Relaxed structures: R-3m Ca2PI(10-14) on P63cm GdInO3(10-10)

4 cells of Ca2PI(10-14) on 2 of GdInO3(10-10), with [04-4-1] along [0001]; the film is strained by +3.3% and −1.3% in the plane and −0.3% along its normal. The learned potential PET-MAD placed the film on the substrate, for up to three pairs of terminations. DFT then relaxed up to 6 Å on each side of the interface, with the rest of the substrate held and the rest of the film rigid, and the same atoms of each slab alone.

The interface (48 Ca, 48 Gd, 24 I, 48 In, 144 O and 24 P atoms), relaxed in r2SCAN+rVV10:
336
Lattice="0 12.2973 0 -12.6468 0 0 0 0 51.2" pbc="T T F"
O -6.535 2.388 6.662
O -0.212 2.388 6.662
O -10.884 4.905 6.654
O -4.561 4.905 6.654
O -12.43 8.538 6.661
O -6.107 8.538 6.661
O -8.087 11.054 6.65
O -1.764 11.054 6.65
O -10.496 0.878 6.803
O -4.172 0.878 6.803
In -10.818 2.886 6.816
In -4.495 2.886 6.816
O -8.471 7.028 6.803
O -2.147 7.028 6.803
In -8.149 9.035 6.816
In -1.825 9.035 6.816
Gd -6.359 0.131 6.911
Gd -0.036 0.131 6.911
Gd -12.61 6.282 6.913
Gd -6.287 6.282 6.913
O -7.299 4.986 8.351
O -0.976 4.986 8.351
Gd -9.477 5.736 8.423
Gd -3.154 5.736 8.423
O -11.671 11.136 8.351
O -5.347 11.136 8.351
Gd -9.493 11.885 8.425
Gd -3.17 11.885 8.425
In -7.457 2.866 8.456
In -1.134 2.866 8.456
O -9.517 3.252 8.498
O -3.194 3.252 8.498
In -11.513 9.016 8.455
In -5.19 9.016 8.455
O -9.453 9.402 8.498
O -3.13 9.402 8.498
O -7.496 0.749 8.696
O -1.172 0.749 8.696
O -11.473 6.899 8.697
O -5.15 6.899 8.697
O -10.627 0.765 10.145
O -4.304 0.765 10.145
O -8.342 6.914 10.144
O -2.019 6.914 10.144
In -10.561 2.851 10.307
In -4.238 2.851 10.307
O -6.346 3.185 10.263
O -0.023 3.185 10.263
Gd -6.324 5.702 10.338
Gd -0.001 5.702 10.338
In -8.409 8.999 10.306
In -2.086 8.999 10.306
O -12.623 9.335 10.264
O -6.3 9.335 10.264
Gd -6.324 11.851 10.338
Gd 0 11.851 10.338
O -10.462 4.951 10.454
O -4.138 4.951 10.454
O -8.508 11.099 10.455
O -2.184 11.099 10.455
Gd -9.485 0.023 12.097
Gd -3.162 0.023 12.097
O -7.194 0.761 12.097
O -0.87 0.761 12.097
O -9.485 2.46 12.097
O -3.162 2.46 12.097
In -7.376 2.837 12.097
In -1.053 2.837 12.097
O -7.554 4.933 12.097
O -1.23 4.933 12.097
Gd -9.485 6.172 12.097
Gd -3.162 6.172 12.097
O -11.777 6.91 12.097
O -5.453 6.91 12.097
O -9.485 8.609 12.097
O -3.162 8.609 12.097
In -11.594 8.985 12.097
In -5.271 8.985 12.097
O -11.416 11.082 12.097
O -5.093 11.082 12.097
O -10.451 4.933 13.77
O -4.127 4.933 13.77
O -8.52 11.082 13.77
O -2.196 11.082 13.77
In -10.54 2.837 13.924
In -4.216 2.837 13.924
O -6.323 3.176 13.922
O 0 3.176 13.922
Gd -6.323 5.714 13.922
Gd 0 5.714 13.922
In -8.431 8.985 13.924
In -2.107 8.985 13.924
O -6.323 9.324 13.922
O 0 9.324 13.922
Gd -6.323 11.863 13.922
Gd 0 11.863 13.922
O -10.631 0.761 14.082
O -4.307 0.761 14.082
O -8.339 6.91 14.082
O -2.016 6.91 14.082
O -7.469 0.761 15.589
O -1.146 0.761 15.589
O -11.501 6.91 15.589
O -5.178 6.91 15.589
In -7.378 2.837 15.747
In -1.054 2.837 15.747
O -9.485 3.176 15.748
O -3.162 3.176 15.748
Gd -9.485 5.714 15.748
Gd -3.162 5.714 15.748
In -11.592 8.985 15.747
In -5.269 8.985 15.747
O -9.485 9.324 15.748
O -3.162 9.324 15.748
Gd -9.485 11.863 15.748
Gd -3.162 11.863 15.748
O -7.289 4.933 15.901
O -0.966 4.933 15.901
O -11.681 11.082 15.901
O -5.358 11.082 15.901
Gd -6.323 0.023 17.573
Gd 0 0.023 17.573
O -10.355 0.761 17.573
O -4.032 0.761 17.573
O -6.323 2.46 17.573
O 0 2.46 17.573
In -10.538 2.837 17.573
In -4.215 2.837 17.573
O -10.716 4.933 17.573
O -4.392 4.933 17.573
Gd -6.323 6.172 17.573
Gd 0 6.172 17.573
O -8.615 6.91 17.573
O -2.291 6.91 17.573
O -6.323 8.609 17.573
O 0 8.609 17.573
In -8.432 8.985 17.573
In -2.109 8.985 17.573
O -8.255 11.082 17.573
O -1.931 11.082 17.573
O -7.289 4.933 19.246
O -0.966 4.933 19.246
O -11.681 11.082 19.246
O -5.358 11.082 19.246
In -7.378 2.837 19.4
In -1.054 2.837 19.4
O -9.485 3.176 19.399
O -3.162 3.176 19.399
Gd -9.485 5.714 19.399
Gd -3.162 5.714 19.399
In -11.592 8.985 19.4
In -5.269 8.985 19.4
O -9.485 9.324 19.399
O -3.162 9.324 19.399
Gd -9.485 11.863 19.399
Gd -3.162 11.863 19.399
O -7.469 0.761 19.558
O -1.146 0.761 19.558
O -11.501 6.91 19.558
O -5.178 6.91 19.558
O -10.631 0.761 21.065
O -4.307 0.761 21.065
O -8.339 6.91 21.065
O -2.016 6.91 21.065
In -10.54 2.837 21.223
In -4.216 2.837 21.223
O -6.323 3.176 21.224
O 0 3.176 21.224
Gd -6.323 5.714 21.224
Gd 0 5.714 21.224
In -8.431 8.985 21.223
In -2.107 8.985 21.223
O -6.323 9.324 21.224
O 0 9.324 21.224
Gd -6.323 11.863 21.224
Gd 0 11.863 21.224
O -10.451 4.933 21.377
O -4.127 4.933 21.377
O -8.52 11.082 21.377
O -2.196 11.082 21.377
Gd -9.496 0.043 23.014
Gd -3.166 0.046 22.999
O -7.2 0.775 23.034
O -0.893 0.768 23.023
In -1.057 2.836 23.041
O -1.233 4.927 23.044
Gd -9.473 6.2 22.993
Gd -3.16 6.189 23.011
O -11.763 6.925 23.028
O -5.442 6.93 23.028
O -5.094 11.078 23.046
O -9.491 2.465 23.065
O -3.188 2.466 23.077
In -7.383 2.853 23.074
O -7.542 4.945 23.052
O -9.479 8.619 23.059
O -3.137 8.611 23.082
In -11.591 9.001 23.074
In -5.262 8.994 23.051
O -11.435 11.088 23.062
O -10.409 4.896 24.648
O -4.156 4.909 24.651
O -8.545 11.041 24.662
O -2.203 11.033 24.652
O -12.583 3.154 24.829
In -4.263 2.824 24.931
O -6.36 3.187 24.921
Gd -12.588 5.706 24.853
Gd -6.312 5.748 24.897
O -12.619 9.297 24.93
O -6.349 9.305 24.878
Gd -6.385 11.863 24.868
Gd -0.015 11.882 24.911
O -4.334 0.738 24.998
O -10.638 0.758 24.995
In -10.468 2.817 24.98
O -8.368 6.904 24.985
O -1.98 6.896 25.008
In -8.481 8.975 24.96
In -2.077 8.959 24.957
O -1.353 0.814 26.38
O -7.55 0.733 26.472
In -1.148 2.826 26.54
Gd -9.43 5.644 26.482
Gd -3.122 5.678 26.505
O -5.083 6.946 26.5
Gd -9.571 11.807 26.538
Gd -3.199 11.805 26.454
O -11.441 6.793 26.577
In -5.16 8.993 26.614
O -0.953 4.896 26.732
In -7.305 2.873 26.825
O -3.239 3.236 26.76
O -9.462 3.254 26.825
In -11.691 8.96 26.833
O -9.517 9.347 26.796
O -3.075 9.391 26.825
O -5.371 11.097 26.833
O -7.266 5.101 26.862
O -11.732 11.199 26.859
Ca -6.581 12.274 28.434
Ca -0.12 6.057 28.476
Ca -6.087 5.726 28.749
Ca -3.52 3.128 29.024
P -6.307 2.763 29.12
Ca -9.529 9.245 29.106
Ca -12.242 11.728 29.052
I -12.578 2.757 29.242
P -3.093 5.915 29.244
Ca -2.721 8.747 29.224
P -12.496 8.85 29.2
Ca -9.298 2.582 29.333
I -6.348 8.933 29.316
P -9.344 12.021 29.308
I -9.534 5.975 29.529
I -3.069 12.175 29.483
Ca -6.517 3.027 31.976
Ca -3.344 6.082 32.006
Ca -0.124 9.137 32.035
Ca -9.624 12.223 32.073
P -9.362 2.763 32.215
P -6.194 5.826 32.184
P -2.978 8.91 32.184
P -12.481 11.956 32.19
I -3.048 2.773 32.264
I -12.526 5.805 32.262
I -9.324 8.919 32.319
I -6.165 11.982 32.255
Ca -12.22 2.497 32.528
Ca -5.847 8.65 32.527
Ca -9.028 5.587 32.57
Ca -2.695 11.72 32.555
Ca -9.472 2.884 35.082
Ca -6.31 5.958 35.082
Ca -3.148 9.032 35.082
Ca -12.633 12.107 35.082
P -12.355 2.641 35.323
I -6.029 2.641 35.324
P -9.193 5.715 35.323
I -2.867 5.715 35.324
I -12.353 8.79 35.324
P -6.032 8.789 35.323
I -9.191 11.864 35.324
P -2.87 11.864 35.323
Ca -2.59 2.401 35.564
Ca -12.075 5.476 35.564
Ca -8.913 8.55 35.564
Ca -5.752 11.624 35.564
Ca -12.525 2.779 38.158
Ca -9.363 5.853 38.158
Ca -6.202 8.927 38.158
Ca -3.04 12.001 38.158
I -9.083 2.536 38.4
P -2.762 2.535 38.399
P -12.247 5.61 38.399
I -5.921 5.61 38.4
P -9.085 8.684 38.399
I -2.759 8.684 38.4
I -12.244 11.759 38.4
P -5.923 11.758 38.399
Ca -5.643 2.296 38.64
Ca -2.482 5.37 38.64
Ca -11.967 8.445 38.64
Ca -8.805 11.519 38.64
Ca -2.921 2.67 41.254
Ca -12.406 5.744 41.254
Ca -9.245 8.818 41.254
Ca -6.083 11.893 41.254
I -12.133 2.441 41.419
I -8.971 5.516 41.419
I -5.809 8.59 41.419
I -2.648 11.664 41.419
P -5.797 2.427 41.455
P -2.635 5.501 41.455
P -12.121 8.575 41.455
P -8.959 11.65 41.455
Ca -8.677 2.194 41.682
Ca -5.515 5.269 41.682
Ca -2.353 8.343 41.682
Ca -11.838 11.417 41.682
Ca -5.985 2.59 44.274
Ca -2.823 5.665 44.274
Ca -12.308 8.739 44.274
Ca -9.147 11.813 44.274
P -8.87 2.366 44.5
P -5.708 5.44 44.5
P -2.547 8.514 44.5
P -12.032 11.589 44.5
Ca -11.658 2.056 44.574
I -2.503 2.322 44.623
Ca -8.496 5.131 44.574
I -11.989 5.396 44.623
Ca -5.334 8.205 44.574
I -8.827 8.471 44.623
Ca -2.173 11.279 44.574
I -5.665 11.545 44.623

The strained slab of R-3m Ca2PI(10-14) alone (48 Ca, 24 I and 24 P atoms), relaxed in r2SCAN+rVV10:
96
Lattice="0 12.2973 0 -12.6468 0 0 0 0 28.8" pbc="T T F"
I -12.625 2.844 6.638
I -9.463 5.917 6.642
I -6.306 8.991 6.637
I -3.14 12.066 6.64
Ca -6.643 0.036 6.693
Ca -3.482 3.111 6.693
Ca -0.32 6.185 6.694
Ca -9.802 9.26 6.694
P -6.269 2.797 6.762
P -3.107 5.873 6.762
P -12.591 8.947 6.762
P -9.43 12.022 6.762
Ca -9.151 2.574 6.987
Ca -5.989 5.647 6.984
Ca -2.825 8.723 6.986
Ca -12.311 11.796 6.985
Ca -6.461 2.969 9.582
Ca -3.299 6.044 9.582
Ca -0.137 9.118 9.582
Ca -9.623 12.193 9.582
P -9.338 2.735 9.806
I -2.994 2.725 9.846
I -12.48 5.799 9.847
P -6.176 5.81 9.805
I -9.318 8.874 9.847
P -3.014 8.884 9.806
I -6.157 11.948 9.847
P -12.499 11.958 9.805
Ca -12.213 2.496 10.007
Ca -9.051 5.571 10.007
Ca -5.889 8.645 10.008
Ca -2.728 11.719 10.007
Ca -9.492 2.87 12.622
Ca -6.33 5.944 12.622
Ca -3.168 9.019 12.622
Ca -0.007 12.093 12.622
P -12.375 2.627 12.863
I -6.049 2.627 12.864
P -9.213 5.701 12.863
I -2.888 5.702 12.864
I -12.373 8.776 12.864
P -6.052 8.775 12.863
P -2.89 11.85 12.863
I -9.211 11.85 12.864
Ca -2.61 2.388 13.104
Ca -12.095 5.462 13.104
Ca -8.933 8.536 13.104
Ca -5.772 11.611 13.104
Ca -12.545 2.765 15.698
Ca -9.383 5.839 15.698
Ca -6.222 8.913 15.698
Ca -3.06 11.988 15.698
I -9.103 2.522 15.94
P -2.782 2.522 15.939
P -12.267 5.596 15.939
I -5.941 5.596 15.94
P -9.105 8.67 15.939
I -2.779 8.671 15.94
I -12.264 11.745 15.94
P -5.943 11.745 15.939
Ca -5.663 2.283 16.18
Ca -2.502 5.357 16.18
Ca -11.987 8.431 16.18
Ca -8.825 11.505 16.18
Ca -2.941 2.656 18.795
Ca -12.426 5.73 18.795
Ca -9.265 8.805 18.795
Ca -6.103 11.879 18.795
I -12.153 2.428 18.959
P -5.817 2.413 18.995
I -8.991 5.502 18.959
P -2.655 5.487 18.995
P -12.141 8.562 18.995
I -5.83 8.576 18.959
P -8.979 11.636 18.995
I -2.668 11.65 18.959
Ca -8.697 2.181 19.223
Ca -5.535 5.255 19.223
Ca -2.373 8.329 19.223
Ca -11.858 11.404 19.223
Ca -6.005 2.576 21.814
Ca -2.843 5.651 21.814
Ca -12.328 8.725 21.814
Ca -9.167 11.8 21.814
P -8.89 2.352 22.04
P -5.729 5.426 22.04
P -2.567 8.501 22.04
P -12.052 11.575 22.04
Ca -11.678 2.043 22.114
Ca -8.516 5.117 22.114
Ca -5.354 8.191 22.114
Ca -2.193 11.266 22.114
I -2.523 2.308 22.163
I -12.009 5.383 22.163
I -8.847 8.457 22.163
I -5.685 11.531 22.163

The interface (48 Ca, 48 Gd, 24 I, 48 In, 144 O and 24 P atoms), relaxed in r2SCAN+rVV10:
336
Lattice="0 12.2973 0 -12.6468 0 0 0 0 51.2" pbc="T T F"
O -10.865 0.852 6.629
O -4.541 0.852 6.629
O -8.1 7.002 6.627
O -1.777 7.002 6.627
O -6.531 3.331 6.678
O -0.208 3.331 6.678
O -12.435 9.483 6.676
O -6.112 9.483 6.676
In -10.811 2.868 6.837
In -4.488 2.868 6.837
O -10.53 4.885 6.847
O -4.207 4.885 6.847
In -8.156 9.017 6.836
In -1.833 9.017 6.836
O -8.439 11.033 6.845
O -2.116 11.033 6.845
Gd -6.393 5.624 6.92
Gd -0.069 5.624 6.92
Gd -12.576 11.775 6.92
Gd -6.252 11.775 6.92
Gd -9.471 0.007 8.447
Gd -3.148 0.007 8.447
Gd -9.498 6.156 8.447
Gd -3.175 6.156 8.447
O -7.21 0.72 8.494
O -0.887 0.72 8.494
O -9.506 2.428 8.522
O -3.182 2.428 8.522
In -7.439 2.824 8.473
In -1.115 2.824 8.473
O -11.759 6.868 8.493
O -5.435 6.868 8.493
O -9.463 8.577 8.52
O -3.14 8.577 8.52
In -11.531 8.974 8.472
In -5.208 8.974 8.472
O -7.592 4.962 8.601
O -1.269 4.962 8.601
O -11.376 11.111 8.601
O -5.053 11.111 8.601
O -10.468 4.936 10.164
O -4.144 4.936 10.164
O -8.502 11.085 10.165
O -2.179 11.085 10.165
In -10.559 2.829 10.33
In -4.235 2.829 10.33
O -6.34 3.152 10.287
O -0.017 3.152 10.287
In -8.412 8.978 10.329
In -2.088 8.978 10.329
O -12.63 9.302 10.288
O -6.306 9.302 10.288
Gd -6.327 5.719 10.366
Gd -0.004 5.719 10.366
Gd -12.643 11.868 10.366
Gd -6.32 11.868 10.366
O -10.624 0.753 10.492
O -4.301 0.753 10.492
O -8.346 6.902 10.491
O -2.022 6.902 10.491
O -7.469 0.761 11.959
O -1.146 0.761 11.959
O -11.501 6.91 11.959
O -5.178 6.91 11.959
In -7.378 2.837 12.117
In -1.054 2.837 12.117
O -9.485 3.176 12.118
O -3.162 3.176 12.118
Gd -9.485 5.714 12.118
Gd -3.162 5.714 12.118
In -11.592 8.985 12.117
In -5.269 8.985 12.117
O -9.485 9.324 12.118
O -3.162 9.324 12.118
Gd -9.485 11.863 12.118
Gd -3.162 11.863 12.118
O -7.289 4.933 12.271
O -0.966 4.933 12.271
O -11.681 11.082 12.271
O -5.358 11.082 12.271
Gd -6.323 0.023 13.944
Gd 0 0.023 13.944
O -10.355 0.761 13.944
O -4.032 0.761 13.944
O -6.323 2.46 13.944
O 0 2.46 13.944
In -10.538 2.837 13.944
In -4.215 2.837 13.944
O -10.716 4.933 13.944
O -4.392 4.933 13.944
Gd -6.323 6.172 13.944
Gd 0 6.172 13.944
O -8.615 6.91 13.944
O -2.291 6.91 13.944
O -6.323 8.609 13.944
O 0 8.609 13.944
In -8.432 8.985 13.944
In -2.109 8.985 13.944
O -8.255 11.082 13.944
O -1.931 11.082 13.944
O -7.289 4.933 15.616
O -0.966 4.933 15.616
O -11.681 11.082 15.616
O -5.358 11.082 15.616
In -7.378 2.837 15.77
In -1.054 2.837 15.77
O -9.485 3.176 15.769
O -3.162 3.176 15.769
Gd -9.485 5.714 15.769
Gd -3.162 5.714 15.769
In -11.592 8.985 15.77
In -5.269 8.985 15.77
O -9.485 9.324 15.769
O -3.162 9.324 15.769
Gd -9.485 11.863 15.769
Gd -3.162 11.863 15.769
O -7.469 0.761 15.928
O -1.146 0.761 15.928
O -11.501 6.91 15.928
O -5.178 6.91 15.928
O -10.631 0.761 17.436
O -4.307 0.761 17.436
O -8.339 6.91 17.436
O -2.016 6.91 17.436
In -10.54 2.837 17.594
In -4.216 2.837 17.594
O -6.323 3.176 17.595
O 0 3.176 17.595
Gd -6.323 5.714 17.595
Gd 0 5.714 17.595
In -8.431 8.985 17.594
In -2.107 8.985 17.594
O -6.323 9.324 17.595
O 0 9.324 17.595
Gd -6.323 11.863 17.595
Gd 0 11.863 17.595
O -10.451 4.933 17.748
O -4.127 4.933 17.748
O -8.52 11.082 17.748
O -2.196 11.082 17.748
Gd -9.485 0.023 19.42
Gd -3.162 0.023 19.42
O -7.194 0.761 19.42
O -0.87 0.761 19.42
O -9.485 2.46 19.42
O -3.162 2.46 19.42
In -7.376 2.837 19.42
In -1.053 2.837 19.42
O -7.554 4.933 19.42
O -1.23 4.933 19.42
Gd -9.485 6.172 19.42
Gd -3.162 6.172 19.42
O -11.777 6.91 19.42
O -5.453 6.91 19.42
O -9.485 8.609 19.42
O -3.162 8.609 19.42
In -11.594 8.985 19.42
In -5.271 8.985 19.42
O -11.416 11.082 19.42
O -5.093 11.082 19.42
O -10.451 4.933 21.093
O -4.127 4.933 21.093
O -8.52 11.082 21.093
O -2.196 11.082 21.093
In -10.54 2.837 21.246
In -4.216 2.837 21.246
O -6.323 3.176 21.245
O 0 3.176 21.245
Gd -6.323 5.714 21.245
Gd 0 5.714 21.245
In -8.431 8.985 21.246
In -2.107 8.985 21.246
O -6.323 9.324 21.245
O 0 9.324 21.245
Gd -6.323 11.863 21.245
Gd 0 11.863 21.245
O -10.631 0.761 21.404
O -4.307 0.761 21.404
O -8.339 6.91 21.404
O -2.016 6.91 21.404
O -7.462 0.775 22.904
O -1.154 0.777 22.897
O -11.506 6.922 22.899
O -5.172 6.934 22.895
Gd -9.479 5.702 23.014
Gd -3.168 5.716 23.035
Gd -9.486 11.855 23.031
Gd -3.161 11.861 23.023
In -1.053 2.841 23.07
In -7.377 2.851 23.084
O -9.486 3.154 23.079
O -3.177 3.159 23.093
In -11.597 8.995 23.086
In -5.265 8.997 23.068
O -9.49 9.305 23.075
O -3.138 9.314 23.101
O -7.295 4.946 23.226
O -0.982 4.928 23.218
O -11.682 11.089 23.228
O -5.339 11.083 23.222
O -10.715 4.898 24.805
O -4.429 4.94 24.838
O -8.236 11.044 24.817
O -1.922 11.089 24.845
Gd -12.637 0.055 24.92
Gd -6.36 0.065 24.901
O -10.367 0.764 24.858
O -4.041 0.761 24.897
O -12.616 2.482 24.897
O -6.328 2.526 24.915
In -4.236 2.852 24.945
Gd -12.617 6.194 24.886
Gd -6.329 6.224 24.925
O -8.63 6.906 24.859
O -2.264 6.927 24.888
O -12.64 8.643 24.922
O -6.357 8.66 24.891
In -10.47 2.824 24.99
In -8.495 8.979 24.97
In -2.098 8.997 24.978
Gd -9.504 5.654 26.498
Gd -3.174 5.698 26.542
Gd -9.497 11.805 26.536
Gd -3.124 11.847 26.519
In -1.123 2.889 26.63
O -0.939 4.974 26.587
In -5.197 9.094 26.632
O -11.714 11.212 26.617
O -7.61 0.803 26.654
O -7.263 5.149 26.69
O -5.393 11.191 26.694
O -1.247 0.807 26.847
In -7.298 2.965 26.821
O -3.213 3.247 26.78
O -9.465 3.296 26.826
O -11.412 6.845 26.758
O -5.086 7.015 26.772
In -11.696 9.033 26.82
O -9.52 9.371 26.807
O -3.112 9.45 26.829
Ca -6.621 0.03 28.505
Ca -0.133 6.129 28.496
Ca -6.065 5.837 28.674
Ca -12.426 11.912 28.733
P -6.329 2.875 29.123
Ca -3.539 3.145 29.061
P -12.6 9.011 29.145
Ca -9.627 9.316 29.142
Ca -2.797 8.769 29.243
Ca -9.316 2.627 29.322
I -12.561 2.949 29.31
P -3.043 5.914 29.275
I -6.407 9.07 29.33
P -9.487 12.085 29.293
I -9.446 6.061 29.532
I -3.332 12.183 29.543
Ca -6.567 3.133 31.988
Ca -3.39 6.16 32.032
Ca -0.182 9.281 32.005
Ca -9.74 0.015 32.061
P -9.412 2.852 32.216
P -6.236 5.928 32.206
P -3.034 8.992 32.19
P -12.578 12.082 32.201
I -3.107 2.855 32.283
I -12.544 5.931 32.262
I -9.398 9.013 32.331
I -6.277 12.078 32.285
Ca -5.899 8.744 32.544
Ca -12.277 2.603 32.551
Ca -9.082 5.676 32.584
Ca -2.756 11.814 32.577
Ca -9.531 2.981 35.096
Ca -6.369 6.055 35.096
Ca -3.208 9.13 35.096
Ca -0.046 12.204 35.096
P -12.414 2.738 35.337
I -6.088 2.738 35.337
P -9.253 5.812 35.337
I -2.927 5.813 35.337
I -12.412 8.887 35.337
P -6.091 8.887 35.337
I -9.25 11.961 35.337
P -2.929 11.961 35.337
Ca -2.649 2.499 35.578
Ca -12.134 5.573 35.578
Ca -8.973 8.648 35.578
Ca -5.811 11.722 35.578
Ca -12.584 2.876 38.171
Ca -9.423 5.95 38.171
Ca -6.261 9.024 38.171
Ca -3.099 12.099 38.171
I -9.142 2.633 38.413
P -2.821 2.633 38.413
P -12.306 5.707 38.413
I -5.98 5.707 38.413
P -9.144 8.781 38.413
I -2.818 8.782 38.413
I -12.304 11.856 38.413
P -5.983 11.856 38.413
Ca -5.703 2.394 38.654
Ca -2.541 5.468 38.654
Ca -12.026 8.542 38.654
Ca -8.864 11.617 38.654
Ca -2.981 2.767 41.268
Ca -12.466 5.841 41.268
Ca -9.304 8.915 41.268
Ca -6.142 11.99 41.268
I -12.192 2.539 41.433
I -9.03 5.613 41.433
I -5.869 8.687 41.433
I -2.707 11.762 41.433
P -5.856 2.524 41.468
P -2.695 5.598 41.468
P -12.18 8.673 41.468
P -9.018 11.747 41.468
Ca -8.736 2.292 41.696
Ca -5.574 5.366 41.696
Ca -2.412 8.44 41.696
Ca -11.898 11.515 41.696
Ca -6.044 2.688 44.288
Ca -2.883 5.762 44.288
Ca -12.368 8.836 44.288
Ca -9.206 11.911 44.288
P -8.93 2.463 44.514
P -5.768 5.537 44.514
P -2.606 8.612 44.514
P -12.091 11.686 44.514
Ca -11.717 2.154 44.587
I -2.563 2.42 44.636
Ca -8.555 5.228 44.587
I -12.048 5.494 44.636
Ca -5.394 8.302 44.587
I -8.886 8.568 44.636
Ca -2.232 11.377 44.587
I -5.724 11.642 44.636
